Relaxed crystal structures

W4Ge3 (P63/mmc), relaxed in r2SCAN:
{"group": "P6_3/mmc", "cell": {"a": 2.993, "c": 29.279}, "sites": [["W", "4e", 0, 0, 0.1803], ["W", "4f", "1/3", "2/3", 0.11], ["Ge", "2c", "1/3", "2/3", 0.25], ["Ge", "4e", 0, 0, 0.0419]]}

W4Ge3 (P4/nmm), relaxed in r2SCAN:
{"group": "P4/nmm", "origin": 2, "cell": {"a": 3.253, "c": 20.205}, "sites": [["Ge", "2c", 0.25, 0.25, 0.0359], ["W", "2c", 0.25, 0.25, 0.8982], ["Ge", "2c", 0.25, 0.25, 0.169], ["Ge", "2c", 0.25, 0.25, 0.7564], ["W", "2c", 0.25, 0.25, 0.3066], ["W", "2c", 0.25, 0.25, 0.6141], ["W", "2c", 0.25, 0.25, 0.4618]]}

W4Ge3 (P4/nmm), relaxed in r2SCAN:
{"group": "P4/nmm", "origin": 2, "cell": {"a": 3.255, "c": 100.909}, "sites": [["Ge", "2c", 0.25, 0.25, 0.0072], ["W", "2c", 0.75, 0.75, 0.0205], ["Ge", "2c", 0.25, 0.25, 0.0338], ["Ge", "2c", 0.75, 0.75, 0.0481], ["W", "2c", 0.25, 0.25, 0.0614], ["Ge", "2c", 0.75, 0.75, 0.0748], ["Ge", "2c", 0.25, 0.25, 0.0891], ["W", "2c", 0.75, 0.75, 0.1024], ["Ge", "2c", 0.25, 0.25, 0.1157], ["Ge", "2c", 0.75, 0.75, 0.13], ["W", "2c", 0.25, 0.25, 0.1434], ["Ge", "2c", 0.75, 0.75, 0.1567], ["Ge", "2c", 0.25, 0.25, 0.171], ["W", "2c", 0.75, 0.75, 0.1843], ["Ge", "2c", 0.25, 0.25, 0.1976], ["Ge", "2c", 0.75, 0.75, 0.2119], ["W", "2c", 0.25, 0.25, 0.2252], ["Ge", "2c", 0.75, 0.75, 0.2385], ["Ge", "2c", 0.25, 0.25, 0.2529], ["W", "2c", 0.75, 0.75, 0.266], ["Ge", "2c", 0.25, 0.25, 0.2795], ["Ge", "2c", 0.75, 0.75, 0.2945], ["W", "2c", 0.25, 0.25, 0.307], ["W", "2c", 0.75, 0.75, 0.3229], ["W", "2c", 0.25, 0.25, 0.3381], ["W", "2c", 0.75, 0.75, 0.3534], ["W", "2c", 0.25, 0.25, 0.3689], ["W", "2c", 0.75, 0.75, 0.3843], ["W", "2c", 0.25, 0.25, 0.3998], ["W", "2c", 0.75, 0.75, 0.4152], ["W", "2c", 0.25, 0.25, 0.4306], ["W", "2c", 0.75, 0.75, 0.446], ["W", "2c", 0.25, 0.25, 0.4615], ["W", "2c", 0.75, 0.75, 0.4769], ["W", "2c", 0.25, 0.25, 0.4923]]}

W4Ge3 (P21/m), relaxed in r2SCAN:
{"group": "P2_1/m", "cell": {"a": 5.515, "b": 4.362, "c": 56.626, "beta": 87.33}, "sites": [["W", "2e", 0.1614, 0.25, 0.0116], ["W", "2e", 0.6611, 0.25, 0.0116], ["W", "2e", 0.4841, 0.75, 0.0346], ["W", "2e", 0.9842, 0.75, 0.0346], ["W", "2e", 0.306, 0.25, 0.0578], ["W", "2e", 0.8064, 0.25, 0.0578], ["W", "2e", 0.1293, 0.75, 0.0808], ["W", "2e", 0.6295, 0.75, 0.0808], ["W", "2e", 0.4513, 0.25, 0.104], ["W", "2e", 0.9511, 0.25, 0.1041], ["W", "2e", 0.276, 0.75, 0.127], ["W", "2e", 0.7759, 0.75, 0.127], ["W", "2e", 0.0975, 0.25, 0.1504], ["W", "2e", 0.5957, 0.25, 0.1503], ["W", "2e", 0.4201, 0.75, 0.1732], ["W", "2e", 0.9217, 0.75, 0.1726], ["W", "2e", 0.2427, 0.25, 0.1967], ["W", "2e", 0.7399, 0.25, 0.1961], ["W", "2e", 0.0604, 0.75, 0.2185], ["W", "2e", 0.5692, 0.75, 0.2177], ["Ge", "2e", 0.8651, 0.25, 0.2414], ["Ge", "2e", 0.2746, 0.75, 0.2551], ["Ge", "2e", 0.4937, 0.75, 0.2906], ["Ge", "2e", 0.7291, 0.25, 0.285], ["Ge", "2e", 0.9664, 0.25, 0.3217], ["Ge", "2e", 0.2009, 0.75, 0.3243], ["Ge", "2e", 0.4479, 0.75, 0.3591], ["Ge", "2e", 0.6874, 0.25, 0.3576], ["Ge", "2e", 0.9312, 0.25, 0.3933], ["Ge", "2e", 0.1698, 0.75, 0.3943], ["Ge", "2e", 0.414, 0.75, 0.4295], ["Ge", "2e", 0.6535, 0.25, 0.4289], ["Ge", "2e", 0.8974, 0.25, 0.4644], ["Ge", "2e", 0.1363, 0.75, 0.4648], ["Ge", "2e", 0.3803, 0.75, 0.5002]]}

W5Ge4 (P21/m), no spin, relaxed in r2SCAN:
{"group": "P2_1/m", "cell": {"a": 5.532, "b": 4.375, "c": 56.915, "beta": 87.02}, "sites": [["W", "2e", 0.1608, 0.25, 0.0115], ["W", "2e", 0.6604, 0.25, 0.0115], ["W", "2e", 0.4823, 0.75, 0.0344], ["W", "2e", 0.9828, 0.75, 0.0343], ["W", "2e", 0.3031, 0.25, 0.0574], ["W", "2e", 0.8037, 0.25, 0.0573], ["W", "2e", 0.1251, 0.75, 0.0803], ["W", "2e", 0.6259, 0.75, 0.0801], ["W", "2e", 0.447, 0.25, 0.1032], ["W", "2e", 0.9458, 0.25, 0.1032], ["W", "2e", 0.2705, 0.75, 0.1259], ["W", "2e", 0.7688, 0.75, 0.1262], ["W", "2e", 0.09, 0.25, 0.149], ["W", "2e", 0.5892, 0.25, 0.1492], ["W", "2e", 0.4121, 0.75, 0.172], ["W", "2e", 0.9147, 0.75, 0.1714], ["W", "2e", 0.2322, 0.25, 0.1943], ["W", "2e", 0.737, 0.25, 0.1947], ["W", "2e", 0.0448, 0.75, 0.2182], ["W", "2e", 0.5642, 0.75, 0.2166], ["Ge", "2e", 0.859, 0.25, 0.2421], ["Ge", "2e", 0.38, 0.25, 0.2374], ["Ge", "2e", 0.2477, 0.75, 0.2581], ["Ge", "2e", 0.5049, 0.75, 0.2919], ["Ge", "2e", 0.7363, 0.25, 0.2869], ["Ge", "2e", 0.9757, 0.25, 0.3231], ["Ge", "2e", 0.2094, 0.75, 0.3253], ["Ge", "2e", 0.4556, 0.75, 0.3599], ["Ge", "2e", 0.6944, 0.25, 0.3586], ["Ge", "2e", 0.9369, 0.25, 0.3941], ["Ge", "2e", 0.175, 0.75, 0.3949], ["Ge", "2e", 0.4181, 0.75, 0.4299], ["Ge", "2e", 0.6569, 0.25, 0.4294], ["Ge", "2e", 0.8995, 0.25, 0.4646], ["Ge", "2e", 0.138, 0.75, 0.465], ["Ge", "2e", 0.3806, 0.75, 0.5002]]}

W4Ge3 (C2/m), relaxed in r2SCAN:
{"group": "C2/m", "cell": {"a": 13.481, "b": 4.391, "c": 49.368, "beta": 92.18}, "sites": [["Ge", "2a", 0, 0, 0], ["W", "4i", 0.3347, 0, 0], ["W", "4i", 0.1723, 0, 0.0324], ["W", "4i", 0.5045, 0, 0.0327], ["W", "4i", 0.8366, 0, 0.0324], ["W", "4i", 0.0089, 0, 0.0642], ["W", "4i", 0.3423, 0, 0.0645], ["W", "4i", 0.6756, 0, 0.0645], ["W", "4i", 0.1801, 0, 0.0967], ["W", "4i", 0.5133, 0, 0.097], ["W", "4i", 0.8465, 0, 0.0968], ["W", "4i", 0.0179, 0, 0.129], ["W", "4i", 0.3513, 0, 0.1292], ["W", "4i", 0.6845, 0, 0.1292], ["W", "4i", 0.1888, 0, 0.161], ["W", "4i", 0.5224, 0, 0.1612], ["W", "4i", 0.8558, 0, 0.161], ["W", "4i", 0.0271, 0, 0.1937], ["W", "4i", 0.3597, 0, 0.1938], ["W", "4i", 0.6943, 0, 0.1937], ["W", "4i", 0.2001, 0, 0.2248], ["W", "4i", 0.5287, 0, 0.2248], ["W", "4i", 0.8637, 0, 0.2249], ["Ge", "4i", 0.0363, 0, 0.2554], ["Ge", "4i", 0.3758, 0, 0.258], ["Ge", "4i", 0.6965, 0, 0.2548], ["Ge", "4i", 0.9085, 0, 0.2935], ["Ge", "4i", 0.7295, 0, 0.3043], ["Ge", "4i", 0.1846, 0, 0.3272], ["Ge", "4i", 0.0057, 0, 0.3375], ["Ge", "4i", 0.4658, 0, 0.3615], ["Ge", "4i", 0.2853, 0, 0.3703], ["Ge", "4i", 0.7474, 0, 0.3944], ["Ge", "4i", 0.5674, 0, 0.4042], ["Ge", "4i", 0.0285, 0, 0.4283], ["Ge", "4i", 0.8479, 0, 0.4375], ["Ge", "4i", 0.3091, 0, 0.4616], ["Ge", "4i", 0.129, 0, 0.4712], ["Ge", "4i", 0.5902, 0, 0.4954]]}

W4Ge3 (P4/nmm), relaxed in r2SCAN:
{"group": "P4/nmm", "origin": 2, "cell": {"a": 3.25, "c": 60.797}, "sites": [["Ge", "2c", 0.25, 0.25, 0.013], ["W", "2c", 0.75, 0.75, 0.0344], ["W", "2c", 0.25, 0.25, 0.0604], ["W", "2c", 0.75, 0.75, 0.0854], ["W", "2c", 0.25, 0.25, 0.1116], ["Ge", "2c", 0.75, 0.75, 0.1326], ["Ge", "2c", 0.25, 0.25, 0.1575], ["W", "2c", 0.75, 0.75, 0.1796], ["Ge", "2c", 0.25, 0.25, 0.2018], ["Ge", "2c", 0.75, 0.75, 0.2267], ["W", "2c", 0.25, 0.25, 0.2478], ["W", "2c", 0.75, 0.75, 0.274], ["W", "2c", 0.25, 0.25, 0.2989], ["W", "2c", 0.75, 0.75, 0.3251], ["Ge", "2c", 0.25, 0.25, 0.3462], ["Ge", "2c", 0.75, 0.75, 0.3711], ["W", "2c", 0.25, 0.25, 0.3932], ["Ge", "2c", 0.75, 0.75, 0.4154], ["Ge", "2c", 0.25, 0.25, 0.4402], ["W", "2c", 0.75, 0.75, 0.4613], ["W", "2c", 0.25, 0.25, 0.4876]]}

W4Ge3 (C2/m), relaxed in r2SCAN:
{"group": "C2/m", "cell": {"a": 18.514, "b": 3.25, "c": 35.697, "beta": 89.51}, "sites": [["Ge", "4i", 0.3072, 0, 0.0078], ["W", "4i", 0.9191, 0, 0.0206], ["Ge", "4i", 0.5311, 0, 0.0336], ["Ge", "4i", 0.1454, 0, 0.0492], ["W", "4i", 0.7573, 0, 0.062], ["Ge", "4i", 0.3692, 0, 0.0749], ["Ge", "4i", 0.9837, 0, 0.0905], ["W", "4i", 0.5957, 0, 0.1033], ["Ge", "4i", 0.2073, 0, 0.1165], ["Ge", "4i", 0.8218, 0, 0.132], ["W", "4i", 0.4336, 0, 0.1443], ["Ge", "4i", 0.0456, 0, 0.1578], ["Ge", "4i", 0.6597, 0, 0.1738], ["W", "4i", 0.2721, 0, 0.1861], ["Ge", "4i", 0.8844, 0, 0.199], ["Ge", "4i", 0.5005, 0, 0.2149], ["W", "4i", 0.1106, 0, 0.2274], ["Ge", "4i", 0.7217, 0, 0.241], ["Ge", "4i", 0.3378, 0, 0.2567], ["W", "4i", 0.9478, 0, 0.2676], ["Ge", "4i", 0.5528, 0, 0.2877], ["Ge", "4i", 0.1754, 0, 0.2993], ["W", "4i", 0.7877, 0, 0.3096], ["W", "4i", 0.4026, 0, 0.328], ["W", "4i", 0.0136, 0, 0.3455], ["W", "4i", 0.634, 0, 0.3548], ["W", "4i", 0.2524, 0, 0.3707], ["W", "4i", 0.8683, 0, 0.3876], ["W", "4i", 0.4869, 0, 0.403], ["W", "4i", 0.1056, 0, 0.4172], ["W", "4i", 0.7212, 0, 0.4315], ["W", "4i", 0.3388, 0, 0.447], ["W", "4i", 0.9562, 0, 0.4626], ["W", "4i", 0.5742, 0, 0.4773], ["W", "4i", 0.192, 0, 0.4923]]}

W4Ge3 (I4/mmm), relaxed in r2SCAN:
{"group": "I4/mmm", "cell": {"a": 3.204, "c": 22.723}, "sites": [["Ge", "2a", 0, 0, 0], ["Ge", "4e", 0, 0, 0.4134], ["W", "4e", 0, 0, 0.1488], ["W", "4e", 0, 0, 0.2851]]}

W4Ge3 (P4/mmm), relaxed in r2SCAN:
{"group": "P4/mmm", "cell": {"a": 3.251, "c": 80.927}, "sites": [["W", "1a", 0, 0, 0], ["W", "2h", 0.5, 0.5, 0.0189], ["W", "2g", 0, 0, 0.0388], ["Ge", "2h", 0.5, 0.5, 0.0545], ["Ge", "2g", 0, 0, 0.0731], ["W", "2h", 0.5, 0.5, 0.0898], ["Ge", "2g", 0, 0, 0.1064], ["Ge", "2h", 0.5, 0.5, 0.1251], ["W", "2g", 0, 0, 0.1408], ["W", "2h", 0.5, 0.5, 0.1607], ["W", "2g", 0, 0, 0.1796], ["W", "2h", 0.5, 0.5, 0.1984], ["W", "2g", 0, 0, 0.2184], ["Ge", "2h", 0.5, 0.5, 0.234], ["Ge", "2g", 0, 0, 0.2527], ["W", "2h", 0.5, 0.5, 0.2695], ["Ge", "2g", 0, 0, 0.2859], ["Ge", "2h", 0.5, 0.5, 0.3039], ["W", "2g", 0, 0, 0.3203], ["Ge", "2h", 0.5, 0.5, 0.3371], ["Ge", "2g", 0, 0, 0.3558], ["W", "2h", 0.5, 0.5, 0.3714], ["W", "2g", 0, 0, 0.3913], ["W", "2h", 0.5, 0.5, 0.4102], ["W", "2g", 0, 0, 0.4291], ["W", "2h", 0.5, 0.5, 0.449], ["Ge", "2g", 0, 0, 0.4647], ["Ge", "2h", 0.5, 0.5, 0.4833], ["W", "1b", 0, 0, 0.5]]}

W4Ge3 (P21/m), relaxed in r2SCAN:
{"group": "P2_1/m", "cell": {"a": 5.541, "b": 4.394, "c": 54.023, "beta": 88.72}, "sites": [["W", "2e", 0.1638, 0.25, 0.012], ["W", "2e", 0.6639, 0.25, 0.012], ["W", "2e", 0.4926, 0.75, 0.036], ["W", "2e", 0.9925, 0.75, 0.0361], ["W", "2e", 0.3205, 0.25, 0.0602], ["W", "2e", 0.8204, 0.25, 0.0602], ["W", "2e", 0.1495, 0.75, 0.0842], ["W", "2e", 0.6493, 0.75, 0.0843], ["W", "2e", 0.4775, 0.25, 0.1083], ["W", "2e", 0.9777, 0.25, 0.1084], ["W", "2e", 0.3068, 0.75, 0.1325], ["W", "2e", 0.807, 0.75, 0.1323], ["W", "2e", 0.1354, 0.25, 0.1563], ["W", "2e", 0.6344, 0.25, 0.1564], ["W", "2e", 0.4671, 0.75, 0.1805], ["W", "2e", 0.9674, 0.75, 0.1805], ["W", "2e", 0.2943, 0.25, 0.2047], ["W", "2e", 0.7921, 0.25, 0.2032], ["W", "2e", 0.1195, 0.75, 0.2279], ["W", "2e", 0.6245, 0.75, 0.2295], ["Ge", "2e", 0.8768, 0.25, 0.2497], ["Ge", "2e", 0.382, 0.25, 0.2521], ["Ge", "2e", 0.3066, 0.75, 0.2749], ["Ge", "2e", 0.8377, 0.75, 0.2767], ["Ge", "2e", 0.4497, 0.75, 0.3189], ["Ge", "2e", 0.6878, 0.25, 0.3131], ["Ge", "2e", 0.9137, 0.25, 0.352], ["Ge", "2e", 0.1433, 0.75, 0.3528], ["Ge", "2e", 0.4065, 0.75, 0.3891], ["Ge", "2e", 0.6421, 0.25, 0.389], ["Ge", "2e", 0.8971, 0.25, 0.4259], ["Ge", "2e", 0.1348, 0.75, 0.426], ["Ge", "2e", 0.3891, 0.75, 0.463], ["Ge", "2e", 0.6272, 0.25, 0.463], ["Ge", "2e", 0.8809, 0.25, 0.5]]}

W4Ge3 (I4/mmm), relaxed in r2SCAN:
{"group": "I4/mmm", "cell": {"a": 3.262, "c": 20.063}, "sites": [["Ge", "2a", 0, 0, 0], ["W", "4e", 0, 0, 0.4311], ["W", "4e", 0, 0, 0.1475], ["Ge", "4e", 0, 0, 0.2887]]}
